Relaxed structures: Ba3InO

In Ba3InO, every In atom was replaced by Al, Ga or Bi. Each began in the structure of Ba3InO, and the atoms and the lattice relaxed within its symmetry.

Ba3InO (Pm-3m), relaxed in rMS-RPBEl (VASP):
{"group": "Pm-3m", "cell": {"a": 5.549}, "sites": [["Ba", "3c", 0, 0.5, 0.5], ["In", "1a", 0, 0, 0], ["O", "1b", 0.5, 0.5, 0.5]]}

Ba3AlO (Pm-3m), unstable to distortion according to a learned potential, relaxed in LDA (GPAW):
{"group": "Pm-3m", "cell": {"a": 5.348}, "sites": [["Al", "1a", 0, 0, 0], ["Ba", "3c", 0, 0.5, 0.5], ["O", "1b", 0.5, 0.5, 0.5]]}

Ba3AlO (Pm-3m), unstable to distortion according to a learned potential, relaxed in rMS-RPBEl (VASP):
{"group": "Pm-3m", "cell": {"a": 5.516}, "sites": [["Al", "1a", 0, 0, 0], ["Ba", "3c", 0, 0.5, 0.5], ["O", "1b", 0.5, 0.5, 0.5]]}

Ba3GaO (Pm-3m), unstable to distortion according to a learned potential, relaxed in rMS-RPBEl (VASP):
{"group": "Pm-3m", "cell": {"a": 5.48}, "sites": [["Ba", "3c", 0, 0.5, 0.5], ["Ga", "1a", 0, 0, 0], ["O", "1b", 0.5, 0.5, 0.5]]}

Ba3BiO (Pm-3m), relaxed in LDA (GPAW):
{"group": "Pm-3m", "cell": {"a": 5.335}, "sites": [["Ba", "3c", 0, 0.5, 0.5], ["Bi", "1a", 0, 0, 0], ["O", "1b", 0.5, 0.5, 0.5]]}

Ba3BiO (Pm-3m), relaxed in rMS-RPBEl (VASP):
{"group": "Pm-3m", "cell": {"a": 5.49}, "sites": [["Ba", "3c", 0, 0.5, 0.5], ["Bi", "1a", 0, 0, 0], ["O", "1b", 0.5, 0.5, 0.5]]}

Ba3AlO (Pm-3m), held on the lattice of Ba3InO, relaxed in r2SCAN (VASP):
{"group": "Pm-3m", "cell": {"a": 5.501}, "sites": [["Al", "1a", 0, 0, 0], ["Ba", "3c", 0, 0.5, 0.5], ["O", "1b", 0.5, 0.5, 0.5]]}

Ba3AlO (Pm-3m), held on the lattice of Ba3InO, relaxed in PBEsol (VASP):
{"group": "Pm-3m", "cell": {"a": 5.416}, "sites": [["Al", "1a", 0, 0, 0], ["Ba", "3c", 0, 0.5, 0.5], ["O", "1b", 0.5, 0.5, 0.5]]}

Ba3AlO (Pm-3m), held on the lattice of Ba3InO, relaxed in LDA (GPAW):
{"group": "Pm-3m", "cell": {"a": 5.373}, "sites": [["Al", "1a", 0, 0, 0], ["Ba", "3c", 0, 0.5, 0.5], ["O", "1b", 0.5, 0.5, 0.5]]}

Ba3AlO (Pm-3m), held on the lattice of Ba3InO, relaxed in rMS-RPBEl (VASP):
{"group": "Pm-3m", "cell": {"a": 5.549}, "sites": [["Al", "1a", 0, 0, 0], ["Ba", "3c", 0, 0.5, 0.5], ["O", "1b", 0.5, 0.5, 0.5]]}
